Relaxed structures from a DFT study of O on N's site at the threading screw (c-type) dislocation in GaN (P63mc)

They can include metastable forms and reference structures, such as a clean host or a free molecule. Learned potentials proposed many of the starting structures, and made any amorphous part.

The defect in the dipole's cell (Ga336N335O, charge -1), relaxed in r2SCAN:
672
Lattice="17.5781 -19.2567 2.5678 20.6375 19.2567 -2.5087 0 0 10.3674" pbc="T T T"
N 15.378 13.302 -1.412
N 16.963 10.534 -1.34
N 23.311 10.563 -1.283
N 24.899 13.332 -1.287
N 20.138 10.548 -1.235
N 18.554 13.304 -1.207
N 21.728 13.32 -1.167
N 20.132 16.076 -0.984
N 23.304 16.091 -1.008
Ga 13.746 8.703 -0.915
Ga 26.508 8.738 -0.84
Ga 15.343 11.458 -0.809
Ga 16.934 8.705 -0.676
Ga 24.92 11.482 -0.714
Ga 15.336 5.952 -0.646
Ga 24.903 5.988 -0.598
Ga 20.128 8.717 -0.578
Ga 23.321 8.729 -0.63
Ga 18.535 11.456 -0.622
Ga 21.729 11.47 -0.589
Ga 16.94 14.203 -0.603
Ga 18.529 5.965 -0.484
Ga 21.717 5.979 -0.467
Ga 20.131 14.21 -0.48
Ga 23.324 14.223 -0.515
N 4.277 3.245 -0.275
Ga 16.94 3.212 -0.306
Ga 23.294 3.239 -0.276
Ga 18.527 16.954 -0.299
Ga 21.713 16.964 -0.256
Ga 20.122 3.224 -0.24
N 33.007 3.223 -0.214
Ga 12.199 0.458 0.027
Ga 15.38 0.463 0.006
Ga 18.56 0.467 0.03
N 7.51 3.234 0.049
Ga 21.729 0.481 0.056
Ga 24.878 0.519 0.053
Ga 31.365 2.218 0.126
N 9.271 0.387 0.233
Ga 2.663 2.288 0.199
Ga 17.004 -2.29 0.337
Ga 34.554 2.246 0.269
Ga 5.845 2.286 0.338
Ga 23.379 -2.263 0.412
N 28.241 -3.163 0.491
Ga 13.825 -2.29 0.49
N 31.181 5.939 0.509
N 9.056 5.955 0.499
Ga 26.557 -2.227 0.64
N 10.619 8.71 0.695
Ga 24.979 -5.012 0.795
N 8.953 -3.151 0.78
N 10.742 3.217 0.808
Ga 32.856 4.988 0.763
N 29.654 8.749 0.774
N 7.434 -5.928 0.931
Ga 12.245 -5.032 0.915
Ga 10.638 -2.25 0.943
Ga 9.057 2.384 0.869
Ga 7.399 5.034 0.864
N 28.922 3.516 0.979
N 12.219 5.948 0.976
N 27.978 6.11 1.036
N 13.788 8.701 1.041
Ga 26.569 -7.775 1.082
N 31.37 -3.159 1.109
Ga 8.987 7.784 1.147
N 26.44 8.788 1.113
N 15.387 11.443 1.144
Ga 10.651 -7.78 1.153
Ga 28.151 -4.989 1.189
N 24.882 11.518 1.24
N 5.823 -3.167 1.312
N 15.362 5.923 1.31
N 16.955 8.689 1.278
N 23.296 8.728 1.323
N 18.55 11.46 1.33
N 16.981 14.216 1.349
Ga 29.738 -7.782 1.441
Ga 9.067 -4.99 1.371
N 13.792 3.138 1.448
Ga 10.582 5.026 1.391
N 24.87 5.967 1.355
N 20.126 8.707 1.375
N 21.719 11.482 1.363
N 23.308 14.259 1.439
Ga 7.478 -7.774 1.521
N 34.536 -3.188 1.466
Ga 29.724 -2.188 1.521
N 26.287 3.161 1.5
Ga 29.599 5.116 1.477
N 18.535 5.936 1.47
N 21.705 5.953 1.487
Ga 12.16 7.791 1.538
N 20.142 14.233 1.473
Ga 28.074 7.894 1.611
Ga 13.753 10.542 1.642
Ga 31.325 -5.024 1.658
N 7.171 -0.378 1.655
N 32.903 -0.412 1.743
N 16.951 3.166 1.651
N 20.109 3.181 1.715
N 23.238 3.189 1.679
Ga 26.504 10.601 1.748
N 18.563 16.989 1.654
N 21.725 17.002 1.697
Ga 5.88 -5.033 1.789
N 1.045 -0.414 1.811
N 4.18 -0.393 1.786
N 36.095 -0.421 1.84
N 28.197 0.393 1.766
Ga 15.339 7.785 1.846
Ga 15.367 13.263 1.818
Ga 7.405 -2.258 1.887
Ga 13.744 5.028 1.877
Ga 26.514 5.051 1.891
Ga 24.915 7.82 1.898
Ga 16.945 10.53 1.89
Ga 23.326 10.566 1.947
Ga 24.925 13.331 1.944
N 29.511 -0.258 2.05
N 12.249 0.288 1.982
N 15.407 0.393 1.962
N 18.575 0.415 1.986
N 21.752 0.421 2.014
N 24.941 0.406 2.021
Ga 27.975 2.333 2.021
Ga 18.534 7.793 2.013
Ga 21.725 7.808 2.033
Ga 20.135 10.547 1.995
Ga 18.546 13.284 2.021
Ga 32.912 -2.3 2.081
Ga 12.225 2.217 2.06
N 31.365 2.421 2.116
Ga 16.937 5.042 2.116
Ga 23.313 5.062 2.141
Ga 21.734 13.304 2.063
N 15.487 -16.027 2.213
N 18.659 -16.017 2.203
Ga 4.258 -2.281 2.175
N 34.522 2.338 2.218
N 2.648 2.35 2.154
Ga 20.126 5.052 2.197
Ga 20.136 16.041 2.244
Ga 23.328 16.061 2.22
N 17.011 -2.342 2.292
N 20.2 -2.332 2.284
Ga 8.811 0.339 2.303
Ga 15.367 2.285 2.333
N 5.822 2.378 2.286
N 13.837 -2.365 2.441
N 23.401 -2.33 2.371
Ga 31.355 0.614 2.43
Ga 18.536 2.297 2.425
Ga 21.695 2.306 2.446
Ga 24.822 2.305 2.378
N 17.015 -13.286 2.46
N 20.227 -13.28 2.485
N 18.61 -5.076 2.493
N 21.809 -5.067 2.546
N 13.788 -13.293 2.597
N 18.613 -10.549 2.589
N 17.009 -7.819 2.626
N 20.213 -7.809 2.615
N 15.417 -5.087 2.589
N 26.639 -2.336 2.62
Ga 34.491 0.444 2.567
Ga 2.615 0.462 2.558
Ga 5.728 0.473 2.571
Ga 37.671 0.452 2.604
Ga 17.068 -16.978 2.74
N 23.436 -13.284 2.678
N 15.401 -10.559 2.665
N 21.821 -10.543 2.674
Ga 16.997 -0.459 2.718
Ga 20.168 -0.452 2.732
N 32.845 5.097 2.726
N 13.809 -7.825 2.795
N 23.415 -7.798 2.757
N 25.009 -5.048 2.751
Ga 13.842 -0.464 2.762
Ga 23.351 -0.443 2.776
Ga 26.561 -0.424 2.799
N 8.972 2.266 2.824
N 7.429 5.061 2.817
N 12.19 -10.55 2.911
N 25.02 -10.545 2.913
N 12.235 -5.094 2.866
N 10.684 -2.425 2.902
Ga 18.618 -14.22 3.02
N 26.604 -7.791 3.038
Ga 18.611 -3.208 2.993
Ga 21.796 -3.196 3.037
Ga 4.22 3.214 2.952
Ga 32.866 3.175 2.981
Ga 15.422 -14.234 3.056
Ga 21.803 -14.218 3.126
N 10.614 -7.769 3.11
N 28.203 -5.048 3.148
Ga 15.441 -3.219 3.076
Ga 10.719 -0.539 3.11
N 9.033 7.769 3.105
Ga 17.017 -11.476 3.21
Ga 20.206 -11.465 3.222
Ga 18.614 -8.717 3.249
Ga 17.025 -5.97 3.207
Ga 20.207 -5.956 3.189
Ga 24.998 -3.165 3.212
Ga 15.428 -8.732 3.334
Ga 21.799 -8.706 3.32
Ga 23.392 -5.941 3.32
N 9.016 -4.992 3.332
Ga 7.387 3.18 3.261
Ga 13.822 -11.487 3.363
Ga 23.389 -11.464 3.393
N 29.784 -7.793 3.398
Ga 13.852 -5.986 3.387
Ga 12.305 -3.246 3.371
N 10.628 4.971 3.353
N 29.591 5.122 3.432
Ga 24.978 -8.705 3.538
N 7.433 -7.747 3.479
N 29.926 -2.448 3.469
N 12.202 7.753 3.497
Ga 12.236 -8.721 3.573
Ga 26.561 -5.941 3.61
N 31.413 -5.081 3.609
N 28.043 7.855 3.571
N 13.788 10.528 3.598
Ga 10.639 -11.489 3.694
Ga 10.66 -5.937 3.735
N 5.849 -4.978 3.748
Ga 28.196 -3.211 3.713
Ga 8.982 5.929 3.723
Ga 31.303 5.946 3.726
N 26.478 10.589 3.703
N 7.438 -2.172 3.846
N 13.791 4.984 3.835
N 15.371 7.763 3.802
N 16.964 10.531 3.843
N 15.382 13.294 3.771
Ga 9.068 -8.686 3.924
Ga 28.15 -8.707 3.868
N 26.45 5.057 3.866
N 24.885 7.813 3.855
Ga 10.572 8.704 3.923
N 20.14 10.545 3.948
N 23.31 10.565 3.901
N 24.897 13.336 3.898
Ga 29.748 -5.958 4.023
Ga 9.085 -3.168 3.985
N 32.996 -2.28 4.029
N 12.241 2.173 4.005
N 27.867 2.257 3.966
Ga 10.567 3.138 4.002
N 18.546 7.778 3.967
N 21.718 7.794 3.987
Ga 29.706 8.727 4.004
N 18.561 13.295 3.974
N 21.73 13.319 4.016
N 4.266 -2.232 4.13
Ga 29.747 -0.62 4.052
Ga 29.327 3.41 4.147
N 16.958 5.01 4.071
N 23.291 5.04 4.098
Ga 7.481 -5.927 4.159
N 20.127 5.026 4.151
Ga 12.151 5.934 4.203
N 20.138 16.071 4.198
N 23.306 16.091 4.176
N 15.374 2.243 4.287
N 24.814 2.273 4.33
Ga 28.054 6.056 4.268
Ga 13.746 8.702 4.269
Ga 31.388 -3.29 4.359
N 31.371 0.477 4.435
N 18.54 2.26 4.38
N 21.695 2.27 4.4
Ga 26.499 8.76 4.351
Ga 15.344 11.452 4.375
Ga 5.903 -3.175 4.538
N 2.665 0.503 4.51
N 5.864 0.536 4.503
N 34.531 0.484 4.521
Ga 15.337 5.951 4.538
Ga 16.935 8.703 4.508
Ga 24.917 11.488 4.473
N 37.7 0.492 4.557
Ga 24.904 5.996 4.574
Ga 20.129 8.715 4.606
Ga 23.319 8.731 4.552
Ga 18.538 11.451 4.561
Ga 21.729 11.469 4.594
Ga 16.949 14.188 4.58
N 17.052 -16.92 4.694
Ga 34.537 -3.234 4.688
N 13.776 -0.514 4.718
N 16.971 -0.497 4.672
N 20.149 -0.488 4.686
N 23.305 -0.485 4.729
Ga 13.736 3.199 4.672
Ga 26.406 3.271 4.699
Ga 18.53 5.964 4.699
Ga 21.719 5.979 4.715
Ga 20.134 14.207 4.703
Ga 23.324 14.224 4.669
N 26.402 -0.481 4.764
N 18.596 -3.232 4.948
Ga 32.925 -0.505 4.933
Ga 7.516 -0.406 4.896
N 4.271 3.245 4.909
Ga 16.939 3.212 4.88
Ga 20.118 3.225 4.948
Ga 23.278 3.247 4.918
Ga 18.536 16.945 4.885
Ga 21.717 16.962 4.927
N 15.419 -14.174 5.012
N 18.619 -14.171 4.975
N 15.392 -3.239 5.032
N 21.8 -3.226 4.993
Ga 1.072 -0.46 5.04
Ga 4.271 -0.449 5.021
Ga 28.015 0.509 5.002
N 32.856 3.234 4.96
N 21.813 -14.164 5.079
N 20.212 -5.966 5.143
Ga 36.105 -0.474 5.067
N 10.47 -0.409 5.088
N 17.012 -11.44 5.164
N 20.215 -11.435 5.176
N 18.613 -8.704 5.203
N 17.006 -5.973 5.161
N 25.013 -3.216 5.173
Ga 12.199 0.458 5.211
Ga 15.38 0.464 5.191
Ga 18.559 0.466 5.215
Ga 21.727 0.478 5.241
Ga 24.871 0.507 5.243
N 7.508 3.234 5.233
N 13.806 -11.445 5.319
N 23.416 -11.445 5.348
N 15.406 -8.71 5.288
N 21.818 -8.702 5.274
N 13.797 -5.971 5.344
N 23.42 -5.961 5.277
N 12.17 -3.211 5.334
Ga 15.454 -16.06 5.444
Ga 18.628 -16.049 5.433
N 9.271 0.389 5.417
Ga 2.653 2.289 5.381
Ga 34.486 2.272 5.414
N 12.198 -8.708 5.53
N 25.019 -8.713 5.494
Ga 17.004 -2.29 5.521
Ga 20.19 -2.283 5.512
Ga 31.346 2.182 5.512
Ga 5.841 2.287 5.521
N 26.621 -5.952 5.57
Ga 23.377 -2.266 5.598
Ga 17.017 -13.305 5.687
Ga 20.202 -13.295 5.713
N 10.599 -11.465 5.655
N 10.594 -5.937 5.695
Ga 18.609 -5.04 5.723
N 28.247 -3.165 5.673
Ga 13.826 -2.289 5.674
N 9.056 5.955 5.682
N 31.219 5.958 5.687
Ga 13.829 -13.32 5.819
Ga 18.609 -10.548 5.819
N 28.197 -8.725 5.825
Ga 20.205 -7.79 5.846
Ga 15.425 -5.047 5.82
Ga 21.797 -5.03 5.776
Ga 26.56 -2.231 5.826
Ga 23.383 -13.299 5.905
Ga 15.422 -10.558 5.893
Ga 21.797 -10.541 5.903
N 9.02 -8.693 5.882
Ga 17.017 -7.799 5.857
Ga 32.869 5.002 5.941
N 10.619 8.708 5.879
Ga 13.832 -7.802 6.025
Ga 23.392 -7.783 5.986
N 29.79 -5.953 5.981
Ga 24.98 -5.013 5.98
N 8.953 -3.149 5.964
N 10.742 3.217 5.992
N 29.667 3.168 6
Ga 7.399 5.034 6.047
N 29.659 8.725 5.96
Ga 12.237 -10.557 6.133
Ga 24.981 -10.549 6.14
N 7.434 -5.923 6.115
Ga 12.246 -5.03 6.099
Ga 10.639 -2.249 6.127
Ga 9.056 2.385 6.053
N 12.22 5.947 6.16
N 28.067 5.961 6.211
N 13.789 8.698 6.225
Ga 10.654 -7.774 6.338
Ga 26.569 -7.776 6.265
N 31.384 -3.176 6.293
Ga 8.986 7.783 6.331
N 26.479 8.734 6.302
N 15.389 11.437 6.328
Ga 28.152 -4.993 6.372
N 24.898 11.497 6.426
N 5.823 -3.166 6.496
N 15.365 5.921 6.495
N 24.899 5.952 6.532
N 16.959 8.685 6.462
N 23.308 8.719 6.506
N 18.556 11.451 6.514
N 21.726 11.475 6.547
N 16.991 14.198 6.533
Ga 29.738 -7.785 6.625
Ga 9.068 -4.988 6.555
N 34.559 -3.211 6.641
N 13.796 3.137 6.633
N 26.514 3.175 6.641
Ga 10.582 5.026 6.575
Ga 29.72 5.007 6.634
N 20.133 8.701 6.559
N 23.315 14.25 6.623
Ga 7.479 -7.767 6.705
Ga 29.735 -2.215 6.704
N 18.542 5.932 6.654
N 21.721 5.945 6.67
Ga 12.161 7.79 6.722
N 20.148 14.226 6.656
Ga 31.329 -5.037 6.845
N 7.173 -0.377 6.839
N 16.962 3.165 6.836
Ga 28.112 7.805 6.798
Ga 13.753 10.54 6.826
N 18.572 16.976 6.838
N 32.957 -0.468 6.888
N 28.266 0.39 6.945
N 20.14 3.179 6.902
N 23.323 3.185 6.869
Ga 26.521 10.568 6.931
N 21.732 16.996 6.881
Ga 5.881 -5.031 6.973
N 1.051 -0.416 6.994
N 4.182 -0.393 6.969
N 36.111 -0.431 7.022
Ga 15.341 7.784 7.03
Ga 15.37 13.258 7.002
Ga 7.406 -2.257 7.07
N 15.41 0.392 7.146
Ga 13.746 5.028 7.061
Ga 26.528 5.056 7.114
Ga 24.925 7.809 7.086
Ga 16.948 10.526 7.074
Ga 23.333 10.558 7.132
Ga 24.932 13.318 7.127
N 29.564 -0.279 7.226
N 12.251 0.287 7.166
N 18.582 0.416 7.17
N 21.769 0.424 7.197
N 24.978 0.419 7.201
Ga 12.228 2.216 7.245
Ga 28.177 2.318 7.216
Ga 18.538 7.79 7.198
Ga 21.733 7.803 7.218
Ga 20.141 10.541 7.179
Ga 18.553 13.275 7.207
Ga 21.74 13.298 7.247
Ga 32.943 -2.344 7.256
O 31.748 2.164 7.344
N 2.652 2.35 7.336
Ga 16.942 5.041 7.301
Ga 23.331 5.061 7.333
N 15.444 -16.019 7.397
N 18.642 -16.018 7.387
Ga 4.26 -2.281 7.358
N 34.563 2.331 7.372
Ga 20.136 5.051 7.382
Ga 20.145 16.034 7.428
Ga 23.334 16.055 7.404
N 17.014 -2.341 7.476
N 20.204 -2.328 7.468
Ga 8.813 0.34 7.486
Ga 15.374 2.285 7.517
N 5.823 2.378 7.469
N 17.015 -13.287 7.643
N 13.837 -2.366 7.625
N 23.409 -2.319 7.556
Ga 18.553 2.297 7.609
Ga 21.742 2.308 7.629
Ga 24.948 2.321 7.558
N 20.225 -13.281 7.668
N 18.612 -5.074 7.677
N 21.811 -5.062 7.73
Ga 31.439 0.403 7.677
Ga 34.519 0.433 7.743
Ga 2.619 0.461 7.741
N 13.796 -13.295 7.781
N 15.403 -10.558 7.848
N 18.613 -10.549 7.773
N 17.01 -7.818 7.81
N 20.214 -7.807 7.799
N 15.418 -5.087 7.773
N 26.647 -2.332 7.802
Ga 37.682 0.449 7.787
Ga 5.729 0.473 7.754
Ga 17.042 -16.974 7.917
N 23.435 -13.284 7.862
N 21.821 -10.543 7.858
N 23.415 -7.797 7.941
N 25.01 -5.045 7.935
Ga 13.845 -0.465 7.946
Ga 17.002 -0.458 7.901
Ga 20.179 -0.447 7.916
N 32.825 5.064 7.901
N 13.811 -7.824 7.979
Ga 23.373 -0.428 7.961
Ga 26.587 -0.418 7.993
N 8.972 2.266 8.008
N 7.428 5.061 8.001
N 12.194 -10.548 8.092
N 25.02 -10.545 8.096
N 12.235 -5.097 8.051
N 10.684 -2.427 8.086
Ga 4.222 3.214 8.136
Ga 15.424 -14.231 8.245
Ga 18.616 -14.221 8.204
N 26.603 -7.793 8.221
Ga 18.614 -3.206 8.177
Ga 21.802 -3.189 8.22
Ga 33.037 3.197 8.242
Ga 21.802 -14.218 8.309
N 10.611 -7.777 8.296
N 28.2 -5.057 8.33
Ga 15.443 -3.218 8.26
Ga 10.719 -0.541 8.294
N 9.033 7.77 8.289
Ga 17.018 -11.476 8.394
Ga 20.206 -11.465 8.406
Ga 18.614 -8.716 8.433
Ga 17.027 -5.969 8.391
Ga 20.209 -5.953 8.373
Ga 25.003 -3.161 8.396
Ga 7.388 3.181 8.445
Ga 13.825 -11.485 8.545
Ga 15.429 -8.732 8.518
Ga 21.799 -8.705 8.504
Ga 23.393 -5.939 8.504
N 9.016 -4.996 8.516
N 10.628 4.971 8.537
Ga 23.388 -11.464 8.577
N 29.784 -7.797 8.582
Ga 13.853 -5.986 8.572
Ga 12.305 -3.248 8.555
N 29.921 -2.477 8.646
N 29.557 4.992 8.579
Ga 24.977 -8.706 8.722
N 7.436 -7.758 8.662
N 12.202 7.754 8.68
N 28.049 7.808 8.745
Ga 12.238 -8.721 8.758
Ga 26.559 -5.944 8.795
N 31.415 -5.091 8.794
N 13.787 10.53 8.782
Ga 10.651 -11.489 8.892
Ga 10.659 -5.943 8.92
N 5.852 -4.983 8.931
Ga 28.193 -3.223 8.9
Ga 8.981 5.929 8.907
Ga 31.228 5.891 8.914
N 26.482 10.574 8.883
N 7.439 -2.175 9.029
N 13.791 4.985 9.018
N 15.371 7.764 8.986
N 24.884 7.805 9.038
Ga 9.066 -8.703 9.11
Ga 28.15 -8.708 9.052
N 27.875 2.221 9.123
N 26.436 5.039 9.065
Ga 10.572 8.705 9.106
Ga 29.748 -5.962 9.208
Ga 9.086 -3.172 9.168
N 33.022 -2.323 9.205
N 12.241 2.173 9.189
Ga 10.566 3.138 9.185
N 18.545 7.779 9.15
N 21.717 7.794 9.17
Ga 29.695 8.71 9.184
Ga 7.482 -5.935 9.342
N 4.269 -2.235 9.314
Ga 29.757 -0.66 9.277
N 16.957 5.011 9.254
N 20.125 5.027 9.335
N 23.286 5.04 9.283
Ga 12.151 5.935 9.387
Ga 31.395 -3.295 9.54
N 15.374 2.243 9.47
N 24.836 2.28 9.495
Ga 28.079 5.981 9.459
N 31.431 0.323 9.588
N 18.541 2.261 9.561
N 21.699 2.27 9.578
Ga 29.505 3.22 9.58
Ga 5.905 -3.18 9.721
N 2.671 0.501 9.693
N 5.866 0.535 9.686
N 34.554 0.466 9.699
N 37.713 0.487 9.74
N 17.066 -16.924 9.871
Ga 34.551 -3.256 9.877
N 13.776 -0.515 9.902
N 16.971 -0.497 9.856
N 20.15 -0.487 9.87
N 23.308 -0.48 9.912
N 26.399 -0.49 9.949
Ga 13.736 3.199 9.855
Ga 26.475 3.254 9.921
N 18.596 -3.232 10.131
Ga 32.973 -0.555 10.149
Ga 7.517 -0.408 10.079
N 15.413 -14.177 10.202
N 18.617 -14.171 10.159
N 15.392 -3.24 10.216
N 21.801 -3.224 10.176
Ga 1.081 -0.466 10.225
Ga 4.275 -0.452 10.204
Ga 36.124 -0.486 10.25
Ga 28.016 0.518 10.173
N 21.812 -14.164 10.263
N 17.01 -11.441 10.348
N 17.005 -5.974 10.345
N 20.212 -5.965 10.327
N 10.47 -0.41 10.272
N 20.214 -11.435 10.359
N 18.612 -8.704 10.386
N 25.012 -3.217 10.356
N 13.798 -11.453 10.5
N 23.416 -11.445 10.532
N 15.403 -8.714 10.472
N 21.818 -8.702 10.458
N 13.796 -5.974 10.528
N 23.419 -5.961 10.46
N 12.169 -3.213 10.518
Ga 15.486 -16.064 10.628
Ga 18.637 -16.049 10.616
N 12.195 -8.719 10.716
N 25.018 -8.713 10.678
Ga 20.19 -2.282 10.695
N 26.62 -5.951 10.754
Ga 17.015 -13.304 10.873
Ga 20.201 -13.294 10.897
N 10.594 -11.496 10.851
N 10.594 -5.942 10.879
Ga 18.608 -5.041 10.906
Ga 13.815 -13.321 11.008
Ga 18.608 -10.548 11.003
N 28.197 -8.724 11.009
Ga 17.016 -7.801 11.04
Ga 20.204 -7.79 11.029
Ga 15.424 -5.049 11.004
Ga 21.797 -5.029 10.958
Ga 23.383 -13.298 11.088
Ga 15.417 -10.562 11.078
Ga 21.796 -10.541 11.087
N 9.019 -8.705 11.066
Ga 13.828 -7.808 11.209
Ga 23.391 -7.783 11.17
N 29.788 -5.95 11.165
Ga 12.226 -10.572 11.321
Ga 24.981 -10.548 11.324
